Relaxed structures from a DFT study of these cases:
- an inhibitor layer of benzotriazole (bound by benzotriazole + NH2* → C6H4N3* + NH3) on amorphous Si3N4 with 4.3 NH2 and 4.3 NH per nm²
- a full inhibitor layer of benzotriazole (bound by benzotriazole + NH2* → C6H4N3* + NH3) on amorphous Si3N4 with 4.3 NH2 and 4.3 NH per nm²

They can include metastable forms and reference structures, such as a clean host or a free molecule. Learned potentials proposed many of the starting structures, and made any amorphous part.

A slab (H28N46Si31), relaxed in r2SCAN+rVV10 with the first 39 atoms held:
105
Lattice="10.7284 0 0 0.5929 10.8538 0 0 0 30" pbc="T T F"
H 2.188 4.547 6
H 5.754 2.33 6.18
H 10.494 4.261 6.169
H 3.997 7.335 6.398
H 6.981 8.052 6.417
H 3.483 2.948 6.589
H 6.258 10.457 6.727
H 5.228 4.859 6.786
Si 1.007 4.577 6.898
H 1.956 8.568 7.009
H 10.335 1.802 7.178
N 3.734 6.919 7.282
Si 5.192 1.868 7.478
N 3.711 2.662 7.536
N 8.811 6.255 7.483
H 2.967 10.382 7.474
N 5.474 0.144 7.553
H 8.732 0.884 7.606
H 11.187 8.916 7.608
N 0.959 6.191 7.706
Si 7.428 7.49 7.714
N 8.138 0.096 7.828
Si 4.791 5.75 7.882
Si 2.231 7.385 7.867
N 10.335 8.554 8.019
N 1.193 3.546 8.275
Si 10.277 6.88 8.401
N 3.258 10.443 8.433
Si 10.619 2.415 8.501
N 6.178 6.616 8.522
Si 6.697 0.455 8.707
N 6.376 2.136 8.839
Si 2.889 3.427 8.774
Si 9.291 9.658 8.783
Si 8.696 4.95 8.914
N 7.897 8.588 8.904
N 9.094 3.269 8.985
N 3.942 4.813 9.137
N 2.371 7.853 9.543
Si 2.261 0.795 9.616
N 0.538 1.136 9.561
Si 3.485 9.261 9.629
Si 7.496 3.029 9.837
N 9.804 5.959 9.787
N 7.274 4.74 9.892
N 3.077 2.26 9.996
N 4.979 8.626 10.001
Si 6.639 8.916 10.04
Si 6.424 6.199 10.216
N 7.1 10.53 10.344
N 9.644 10.518 10.317
Si 3.917 5.1 10.822
N 3.425 10.559 10.807
Si 10.523 0.268 10.898
Si 1.961 7.069 11.101
N 7.041 7.587 11.095
N 5.013 6.284 11.249
N 2.291 5.348 11.268
Si 10.039 5.741 11.45
N 7.788 2.459 11.458
Si 8.422 10.338 11.51
Si 3.654 2.448 11.62
N 4.632 3.793 11.594
Si 4.698 7.944 11.616
N 0.962 9.682 11.612
N 10.53 4.112 11.831
N 11.107 7.055 11.761
N 3.032 7.994 12.143
N 4.741 1.268 12.237
N 10.48 1.354 12.272
Si 9.434 2.774 12.275
Si 4.377 10.706 12.262
Si 1.47 4.263 12.398
Si 10.634 8.577 12.423
N 8.955 8.863 12.378
Si 6.448 1.775 12.542
H 5.082 4.029 12.472
N 8.724 6.019 12.509
Si 7.919 7.506 12.541
N 2.225 2.694 12.58
N 5.264 9.278 12.585
Si 2.143 9.367 12.838
N 7.386 0.392 12.899
Si 1.27 1.399 13.224
H 8.577 5.315 13.225
N 2.943 10.83 13.316
H 5.744 9.112 13.463
H 7.844 10.671 13.718
N 6.193 2.852 13.843
N 9.001 3.2 13.909
N 0.858 8.812 13.877
N 1.616 4.98 13.957
N 7.036 7.626 14.035
H 1.305 5.935 14.062
H 6.909 3.469 14.192
H 6.427 6.852 14.271
H 8.58 2.433 14.422
H 5.35 2.811 14.39
H 9.849 3.444 14.413
H 0.966 8.143 14.624
H 1.343 4.413 14.747
N 0.795 1.84 14.833
H 7.618 7.831 14.837
H 10.779 1.259 15.202
H 1.574 1.776 15.478

A slab (C18H34N52Si31), relaxed in r2SCAN+rVV10 with the first 39 atoms held:
135
Lattice="10.7284 0 0 0.5929 10.8538 0 0 0 30" pbc="T T F"
H 2.188 4.547 6
H 5.754 2.33 6.18
H 10.494 4.261 6.169
H 3.997 7.335 6.398
H 6.981 8.052 6.417
H 3.483 2.948 6.589
H 6.258 10.457 6.727
H 5.228 4.859 6.786
Si 1.007 4.577 6.898
H 1.956 8.568 7.009
H 10.335 1.802 7.178
N 3.734 6.919 7.282
Si 5.192 1.868 7.478
N 3.711 2.662 7.536
N 8.811 6.255 7.483
H 2.967 10.382 7.474
N 5.474 0.144 7.553
H 8.732 0.884 7.606
H 11.187 8.916 7.608
N 0.959 6.191 7.706
Si 7.428 7.49 7.714
N 8.138 0.096 7.828
Si 4.791 5.75 7.882
Si 2.231 7.385 7.867
N 10.335 8.554 8.019
N 1.193 3.546 8.275
Si 10.277 6.88 8.401
N 3.258 10.443 8.433
Si 10.619 2.415 8.501
N 6.178 6.616 8.522
Si 6.697 0.455 8.707
N 6.376 2.136 8.839
Si 2.889 3.427 8.774
Si 9.291 9.658 8.783
Si 8.696 4.95 8.914
N 7.897 8.588 8.904
N 9.094 3.269 8.985
N 3.942 4.813 9.137
N 2.371 7.853 9.543
Si 2.264 0.798 9.615
N 0.542 1.139 9.562
Si 3.483 9.262 9.635
Si 7.499 3.024 9.846
N 9.804 5.956 9.785
N 7.272 4.738 9.888
N 3.075 2.267 10.003
N 4.978 8.634 10.021
Si 6.635 8.924 10.034
Si 6.42 6.194 10.213
N 7.099 10.533 10.34
N 9.643 10.526 10.314
Si 3.928 5.099 10.824
N 3.428 10.566 10.806
Si 10.527 0.258 10.895
Si 1.955 7.081 11.104
N 7.042 7.589 11.081
N 5.011 6.291 11.242
N 2.297 5.346 11.266
Si 10.031 5.75 11.447
N 7.797 2.448 11.46
Si 8.418 10.359 11.51
Si 3.675 2.449 11.622
N 4.64 3.799 11.604
Si 4.689 7.941 11.635
N 0.966 9.675 11.607
N 11.098 7.06 11.747
N 10.518 4.117 11.837
N 3.029 8.001 12.139
N 4.745 1.266 12.243
N 10.498 1.353 12.271
Si 9.421 2.759 12.31
Si 1.443 4.232 12.293
Si 4.385 10.704 12.256
Si 10.636 8.579 12.438
N 8.953 8.869 12.358
H 5.087 4.037 12.486
N 8.694 6.001 12.478
Si 7.96 7.503 12.476
Si 6.461 1.779 12.581
N 2.219 2.71 12.576
N 5.273 9.271 12.604
N 7.389 0.386 12.907
Si 2.132 9.358 12.855
Si 1.289 1.38 13.18
H 8.604 5.394 13.286
N 2.939 10.832 13.309
H 5.657 9.204 13.543
H 7.875 10.668 13.736
N 6.193 2.863 13.857
N 9.025 3.175 13.92
N 1.46 5.057 13.915
N 0.855 8.807 13.872
N 7.205 7.474 14.144
H 6.915 3.484 14.193
H 5.335 2.861 14.385
H 9.697 3.798 14.367
N 2.598 5.52 14.409
H 8.808 2.402 14.537
N 0.37 5.244 14.658
H 0.924 8.185 14.663
N 7.109 6.317 14.797
N 0.869 1.75 14.891
N 6.949 8.571 14.867
N 10.597 1.134 15.519
N 1.624 2.568 15.627
C 2.234 6.069 15.586
C 0.831 5.893 15.744
C 6.763 6.674 16.046
C 6.653 8.091 16.09
H 4.053 6.912 16.424
C 2.988 6.762 16.547
C 10.687 1.599 16.778
C 1.055 2.503 16.845
C 10.881 6.389 16.869
H 9.812 6.252 16.987
H 6.628 4.809 17.152
C 6.54 5.888 17.189
C 6.294 8.757 17.275
H 6.197 9.835 17.307
C 2.308 7.248 17.639
C 0.909 7.062 17.799
H 9.065 0.637 17.856
C 9.892 1.335 17.907
C 1.368 3.182 18.036
H 2.184 3.894 18.077
C 6.202 6.556 18.341
H 2.85 7.799 18.398
C 6.076 7.971 18.381
H 0.43 7.475 18.679
C 10.218 2.002 19.063
C 0.575 2.916 19.126
H 6.016 5.996 19.248
H 5.801 8.438 19.319
H 9.631 1.833 19.958
H 0.772 3.421 20.064
